Relaxed point defects in LaClO (P4/nmm)

Each is one defect in a periodic cell, named by the atoms that it adds and removes. Nearby atoms may have rearranged, and its site needn't be the most stable one. Unless it was free, the lattice is the bulk crystal's, which may come from another functional.

One O vacancy (Cl16La16O15, charge +2), relaxed in r2SCAN:
47
Lattice="0 8.2371 -6.9484 8.2371 0 -6.9484 -8.2371 0 -6.9484" pbc="T T T"
Cl -1.072 7.218 -18.266
Cl 1.04 5.19 -16.475
La -5.149 7.01 -15.25
La -1.026 3.079 -15.093
La -1.031 7.216 -15.091
La 3.089 7.245 -15.129
O -1.043 1.031 -13.852
O 1.128 2.99 -13.899
O -3.086 3.093 -13.9
O -1.029 5.148 -13.897
O 3.088 5.161 -13.946
O 1.027 7.203 -13.896
O 5.151 7.205 -13.899
O -7.114 7.303 -13.9
O -3.186 7.303 -13.898
La 1.041 5.143 -12.702
La 5.138 5.144 -12.704
La -3.1 5.152 -12.702
La 0.831 1.03 -12.546
Cl 3.088 2.93 -11.418
Cl -5.15 3.148 -11.379
Cl 3.089 7.15 -11.378
Cl -5.151 7.369 -11.42
Cl -1.072 3.078 -11.321
Cl -0.99 7.219 -11.322
Cl 0.971 1.03 -9.47
Cl 5.205 1.03 -9.471
Cl 1.039 5.108 -9.531
Cl 5.136 5.108 -9.526
Cl -3.1 5.191 -9.531
Cl -3.252 1.031 -9.428
La -5.151 3.287 -8.304
La 3.087 3.053 -8.18
La -1.037 3.08 -8.145
La -1.026 7.219 -8.146
O -3.185 2.996 -6.95
O -1.031 5.15 -6.951
O 3.088 5.137 -6.996
O -1.017 1.03 -6.903
O 3.088 1.031 -6.95
O 1.024 3.093 -6.95
La 1.038 5.153 -5.756
La 1.066 1.031 -5.718
La 5.11 1.03 -5.719
La -2.892 1.03 -5.599
Cl -0.991 3.081 -4.37
Cl 1.187 1.03 -2.483

One Cl vacancy (Cl15La16O16, charge -1), loosely relaxed in r2SCAN:
47
Lattice="0 8.2371 -6.9484 8.2371 0 -6.9484 -8.2371 0 -6.9484" pbc="T T T"
Cl -1.022 7.213 -18.281
Cl 1.025 5.13 -16.463
La -0.989 7.249 -15.154
La 3.052 7.241 -15.152
La -1.026 3.077 -15.096
La -5.158 7.21 -15.092
O -1.026 1.025 -13.884
O 1.029 3.08 -13.885
O -1.027 5.142 -13.916
O 3.084 5.143 -13.911
O -7.211 7.209 -13.883
O -3.093 7.207 -13.914
O 1.029 7.176 -13.879
O 5.15 7.208 -13.91
La -3.091 5.144 -12.734
La 1.027 5.144 -12.698
La 5.146 5.145 -12.722
La 1.029 1.026 -12.593
Cl -5.142 3.094 -11.336
Cl -1.02 3.078 -11.335
Cl 3.079 3.077 -11.333
Cl -5.162 7.216 -11.334
Cl -1.038 7.197 -11.336
Cl 3.097 7.197 -11.337
Cl -3.104 1.023 -9.516
Cl 5.162 1.028 -9.516
Cl -3.09 5.147 -9.523
Cl 5.148 5.145 -9.521
Cl 1.032 5.16 -9.516
La 3.044 3.041 -8.206
La -0.996 3.051 -8.205
La -5.152 3.082 -8.145
La -1.026 7.208 -8.144
O -3.092 3.082 -6.961
O 5.15 3.082 -6.966
O -1.027 5.148 -6.96
O 3.085 5.147 -6.965
O -5.155 1.028 -6.936
O -1.059 1.03 -6.929
O 3.117 1.026 -6.93
O 1.028 3.114 -6.93
La 1.029 1.026 -5.813
La -3.092 1.023 -5.749
La 5.149 1.03 -5.749
La 1.031 5.147 -5.749
Cl -1.039 3.095 -4.389
Cl 1.029 1.027 -2.566

One La vacancy (Cl16La15O16, charge -3), loosely relaxed in r2SCAN:
47
Lattice="0 8.2371 -6.9484 8.2371 0 -6.9484 -8.2371 0 -6.9484" pbc="T T T"
Cl -1.091 7.146 -18.32
Cl 1.025 5.26 -16.502
La -0.993 3.049 -15.053
La -5.188 7.246 -15.054
La -1.033 7.208 -15.088
La 3.086 7.207 -15.086
O 1.028 3.293 -14.066
O -1.05 5.18 -13.884
O 3.106 5.179 -13.883
O -3.059 7.187 -13.882
O 1.027 7.203 -13.861
O 5.115 7.189 -13.883
La -3.091 5.145 -12.674
La 1.027 5.075 -12.698
La 5.148 5.148 -12.674
Cl 3.148 3.149 -11.372
Cl -1.094 3.152 -11.365
Cl -5.086 7.142 -11.364
Cl -5.158 3.081 -11.287
Cl -1.025 7.215 -11.288
Cl 3.078 7.215 -11.292
Cl -2.978 1.026 -9.553
Cl 5.035 1.031 -9.554
Cl 1.031 5.036 -9.554
Cl 1.027 1.027 -9.452
Cl -3.091 5.147 -9.47
Cl 5.147 5.147 -9.476
La -5.186 3.05 -8.103
La -1.031 3.087 -8.139
La 3.085 3.086 -8.143
La -0.995 7.243 -8.104
O -4.947 1.028 -7.114
O 7.003 1.028 -7.114
O 1.029 7.002 -7.116
O -1.035 1.029 -6.911
O 3.09 1.03 -6.912
O -3.059 3.106 -6.933
O 1.028 3.09 -6.912
O 5.113 3.105 -6.937
O -1.049 5.116 -6.935
O 3.105 5.114 -6.937
La 1.029 5.219 -5.75
La -3.165 1.028 -5.749
La 1.028 1.028 -5.746
La 5.22 1.029 -5.749
Cl -1.022 3.079 -4.343
Cl 1.028 1.029 -2.576

One interstitial O atom (Cl16La16O17, charge -2), loosely relaxed in r2SCAN:
49
Lattice="0 8.2371 -6.9484 8.2371 0 -6.9484 -8.2371 0 -6.9484" pbc="T T T"
Cl -1.004 7.207 -18.305
Cl 0.874 5.068 -16.408
La -5.16 7.184 -15.156
La -1.01 3.063 -15.06
La -1.076 7.233 -15.055
La 3.077 7.229 -15.125
O 3.078 5.207 -13.952
O 1.071 3.122 -13.881
O -1.04 5.147 -13.864
O -7.165 7.171 -13.878
O -3.157 7.173 -13.875
O 1.027 7.215 -13.901
O 5.13 7.215 -13.901
La -3.1 5.12 -12.702
La 1.021 5.17 -12.7
La 5.133 5.169 -12.698
La 1.214 1.03 -12.59
O 3.075 1.02 -11.561
Cl -1.003 3.087 -11.358
Cl -1.079 7.204 -11.356
Cl -5.16 3.013 -11.332
Cl 3.078 7.28 -11.332
Cl 3.078 3.731 -11.155
Cl -5.152 6.552 -11.148
Cl -3.005 1.03 -9.558
Cl -2.952 5.066 -9.455
Cl 0.878 5.222 -9.456
Cl 5.281 5.228 -9.456
Cl 0.939 1.028 -9.43
Cl 5.216 1.028 -9.433
La -5.158 3.11 -8.208
La 3.078 3.067 -8.178
La -1.072 3.062 -8.106
La -1.007 7.228 -8.113
O -5.159 1.03 -7.283
O -1.015 1.028 -6.955
O 3.076 1.029 -6.958
O 7.169 1.027 -6.958
O 5.128 3.075 -6.952
O 3.078 5.088 -6.999
O -3.156 3.123 -6.929
O 1.028 3.077 -6.95
O -1.042 5.148 -6.912
La 0.975 1.026 -5.758
La 5.174 1.027 -5.758
La 1.019 5.124 -5.751
La -3.302 1.032 -5.638
Cl -1.081 3.088 -4.408
Cl 0.921 1.027 -2.612

One interstitial Cl atom (Cl17La16O16, charge +1), loosely relaxed in r2SCAN:
49
Lattice="0 8.2371 -6.9484 8.2371 0 -6.9484 -8.2371 0 -6.9484" pbc="T T T"
Cl -1.036 7.201 -18.29
Cl 0.967 5.13 -16.418
La -1.073 3.088 -15.111
La -5.15 7.165 -15.112
La 3.071 7.167 -15.064
La -1.158 7.088 -15.023
O 1.004 3.074 -13.913
O 3.089 5.147 -13.9
O 0.981 7.163 -13.859
O 5.15 7.207 -13.933
O -3.073 3.076 -13.779
O -1.08 5.105 -13.822
O -5.16 5.165 -13.779
O -3.136 7.157 -13.819
La 0.939 0.939 -12.89
La 0.998 5.142 -12.697
La 5.227 5.227 -12.736
La -3.109 5.127 -12.556
Cl 3.319 3.317 -11.627
Cl -1.029 2.987 -11.281
Cl -5.175 3.062 -11.307
Cl -5.252 7.208 -11.28
Cl -1.052 7.185 -11.319
Cl 3.098 7.178 -11.339
Cl 2.033 2.034 -10.403
Cl -3.108 0.969 -9.471
Cl 5.102 1.081 -9.528
Cl -3.105 5.132 -9.488
Cl 1.082 5.101 -9.528
Cl 5.114 5.114 -9.465
Cl 0.757 0.759 -9.17
La -5.157 3.08 -8.168
La -1.058 7.179 -8.247
La -1.07 3.072 -8.115
La 3.133 3.132 -7.912
O -5.162 1.005 -6.963
O 7.148 0.997 -7.03
O -3.091 3.089 -6.952
O -1.029 5.15 -6.984
O 0.997 7.147 -7.029
O -1.073 0.983 -6.909
O 3.072 0.997 -6.896
O 0.997 3.071 -6.896
La -3.094 0.999 -5.747
La 0.997 0.997 -5.703
La 5.143 0.989 -5.696
La 0.99 5.141 -5.696
Cl -1.058 3.097 -4.389
Cl 1.011 1.01 -2.552

One interstitial Cl atom (Cl17La16O16, charge -1), loosely relaxed in r2SCAN:
49
Lattice="0 8.2371 -6.9484 8.2371 0 -6.9484 -8.2371 0 -6.9484" pbc="T T T"
Cl -1.106 7.15 -18.347
Cl 0.941 5.086 -16.43
La 3.075 7.2 -15.206
La -0.979 3.089 -15.103
La -5.162 7.215 -15.072
La -1.11 7.206 -15.093
O 3.075 5.188 -14
O 1.022 7.236 -13.977
O 5.13 7.238 -13.98
O 1.048 3.083 -13.855
O -1.044 5.145 -13.917
O -3.137 7.208 -13.85
O -1.003 1.029 -13.839
O -7.188 7.211 -13.848
La -3.1 5.073 -12.739
La 1.013 5.212 -12.737
La 5.137 5.216 -12.733
La 1.007 1.033 -12.631
Cl -5.159 3.015 -11.392
Cl -1.108 3.148 -11.404
Cl -0.978 7.13 -11.399
Cl 3.076 7.277 -11.391
Cl 3.075 3.728 -11.348
Cl -5.152 6.561 -11.345
Cl 3.063 1.025 -10.464
Cl -3.167 1.028 -9.483
Cl 0.396 1.033 -9.511
Cl 5.752 1.022 -9.52
Cl -3.021 5.075 -9.476
Cl 0.938 5.209 -9.477
Cl 5.212 5.217 -9.482
La 3.069 3.092 -8.26
La -5.162 3.077 -8.126
La -1.114 3.091 -8.14
La -0.977 7.203 -8.149
O 3.075 1.028 -7.088
O 3.075 5.103 -7.052
O 1.02 3.057 -7.024
O 5.128 3.052 -7.037
O -1.042 5.15 -6.96
O -5.162 1.028 -6.853
O -1.084 1.029 -6.877
O -3.139 3.083 -6.897
La 1.025 1.027 -5.81
La 5.124 1.027 -5.813
La 1.016 5.081 -5.783
La -3.096 1.025 -5.675
Cl -0.979 3.159 -4.446
Cl 1.082 1.027 -2.543

One interstitial La atom (Cl16La17O16, charge +3), relaxed in r2SCAN:
49
Lattice="0 8.2371 -6.9484 8.2371 0 -6.9484 -8.2371 0 -6.9484" pbc="T T T"
Cl -1.101 7.247 -18.331
Cl 1.065 5.043 -16.48
La -1.122 3.126 -15.252
La -0.891 7.09 -15.287
La 3.079 7.172 -15.186
La -5.162 7.185 -15.138
O -0.935 5.059 -13.956
O -2.959 7.085 -14.039
O 1.056 7.222 -13.986
O 5.101 7.22 -13.987
O -5.157 5.191 -13.919
O 3.076 5.186 -13.944
O 1.414 2.974 -13.368
La 0.57 0.768 -12.934
La -3.048 5.104 -12.723
La 1.018 5.243 -12.686
La 5.138 5.241 -12.683
La 3.081 1.988 -11.818
Cl -1.156 2.98 -11.434
Cl -5.159 3.079 -11.435
Cl -5.155 7.195 -11.377
Cl -0.985 7.252 -11.389
Cl 3.086 7.442 -11.311
Cl 3.074 4.376 -10.774
Cl 1.15 1.212 -9.74
Cl 5.01 1.223 -9.74
Cl -3.147 5.036 -9.529
Cl 0.643 5.215 -9.536
Cl 5.514 5.2 -9.531
Cl -3.125 1.152 -9.317
La -0.939 3.129 -8.321
La -1.192 7.089 -8.342
La -5.167 3.105 -8.167
La 3.085 3.153 -8.087
O -0.854 1.013 -7.189
O 7.013 1.005 -7.186
O 0.874 7.081 -7.089
O 3.08 1.04 -7.033
O 1.013 3.112 -7.027
O 5.15 3.112 -7.019
O -1.148 5.051 -7.01
O -5.165 0.853 -6.828
O -3.534 2.97 -6.37
La -2.645 0.769 -5.989
La 1.113 1.046 -5.776
La 5.044 1.043 -5.775
La 0.967 5.1 -5.778
Cl -0.918 2.98 -4.487
Cl 1.043 1.139 -2.387

O in place of one Cl atom (Cl15La16O17, charge -1), loosely relaxed in r2SCAN:
48
Lattice="0 8.2371 -6.9484 8.2371 0 -6.9484 -8.2371 0 -6.9484" pbc="T T T"
Cl -0.907 7.322 -18.224
Cl 1.032 5.111 -16.474
La -1.069 3.068 -15.137
La -5.155 7.167 -15.123
La -1.039 7.196 -15.106
La 3.102 7.195 -15.102
O 1.032 3.079 -13.947
O -1.038 5.132 -13.934
O 3.1 5.131 -13.932
O -3.102 7.182 -13.906
O 1.031 7.176 -13.95
O 5.162 7.182 -13.905
La -3.131 5.085 -12.755
La 5.194 5.085 -12.753
La 1.029 1.046 -12.728
La 1.029 5.119 -12.741
Cl -1.007 3.069 -11.388
Cl 3.067 3.072 -11.387
Cl -1.021 7.172 -11.362
Cl 3.082 7.169 -11.361
Cl -5.071 3.065 -11.307
Cl -5.269 7.323 -11.276
Cl -3.063 0.987 -9.518
Cl 5.124 0.985 -9.52
Cl -3.095 5.175 -9.547
Cl 1.026 5.179 -9.532
Cl 5.157 5.176 -9.546
O 1.03 1.773 -9.005
La -0.795 2.933 -8.277
La 2.856 2.935 -8.275
La -5.104 3.067 -8.19
La -1.022 7.165 -8.172
O -5.152 1.014 -6.987
O 7.213 1.013 -6.988
O -3.097 3.051 -6.968
O 5.16 3.05 -6.969
O -0.998 5.158 -6.951
O 3.059 5.16 -6.952
O 1.031 7.227 -6.972
O -1.035 0.964 -6.914
O 3.098 0.966 -6.914
O 1.029 3.128 -6.706
La -3.095 1.026 -5.77
La 5.156 1.027 -5.767
La 1.031 0.998 -5.746
La 1.032 5.171 -5.705
Cl -1.107 3.063 -4.357
Cl 1.03 1.019 -2.597

Cl in place of one O atom (Cl17La16O15, charge +1), loosely relaxed in r2SCAN:
48
Lattice="0 8.2371 -6.9484 8.2371 0 -6.9484 -8.2371 0 -6.9484" pbc="T T T"
Cl -1.067 7.183 -18.272
Cl 1.008 5.186 -16.476
La -5.149 6.948 -15.276
La -1.016 3.09 -15.094
La -1.043 7.207 -15.096
La 3.089 7.247 -15.125
O 3.089 5.179 -13.951
O -1.057 1.03 -13.851
O 1.027 3.094 -13.904
O -1.029 5.148 -13.904
O -3.08 7.196 -13.9
O 1.033 7.21 -13.901
O 5.145 7.211 -13.901
La 1.026 5.134 -12.709
La 5.152 5.134 -12.709
La -3.083 5.158 -12.703
La 0.77 1.029 -12.526
Cl -5.15 3.133 -11.372
Cl 3.091 7.162 -11.373
Cl -1.066 3.111 -11.327
Cl 3.09 3.067 -11.32
Cl -5.15 7.229 -11.32
Cl -0.991 7.186 -11.327
Cl -3.109 1.03 -9.535
Cl 0.985 1.031 -9.482
Cl 5.195 1.028 -9.482
Cl 1.01 5.11 -9.533
Cl 5.169 5.109 -9.529
Cl -3.066 5.185 -9.53
La -5.149 3.349 -8.326
La 3.088 3.047 -8.175
La -1.044 3.091 -8.147
La -1.015 7.205 -8.147
Cl -5.147 1.028 -6.955
O 3.09 1.029 -6.951
O -3.082 3.096 -6.952
O 1.033 3.086 -6.952
O 5.145 3.084 -6.954
O -1.029 5.148 -6.953
O 3.092 5.118 -7.004
O 1.023 7.199 -6.956
O -1.001 1.031 -6.902
La 1.029 5.164 -5.76
La 1.068 1.03 -5.732
La 5.113 1.031 -5.73
La -2.83 1.029 -5.578
Cl -0.992 3.112 -4.374
Cl 1.05 1.027 -2.588
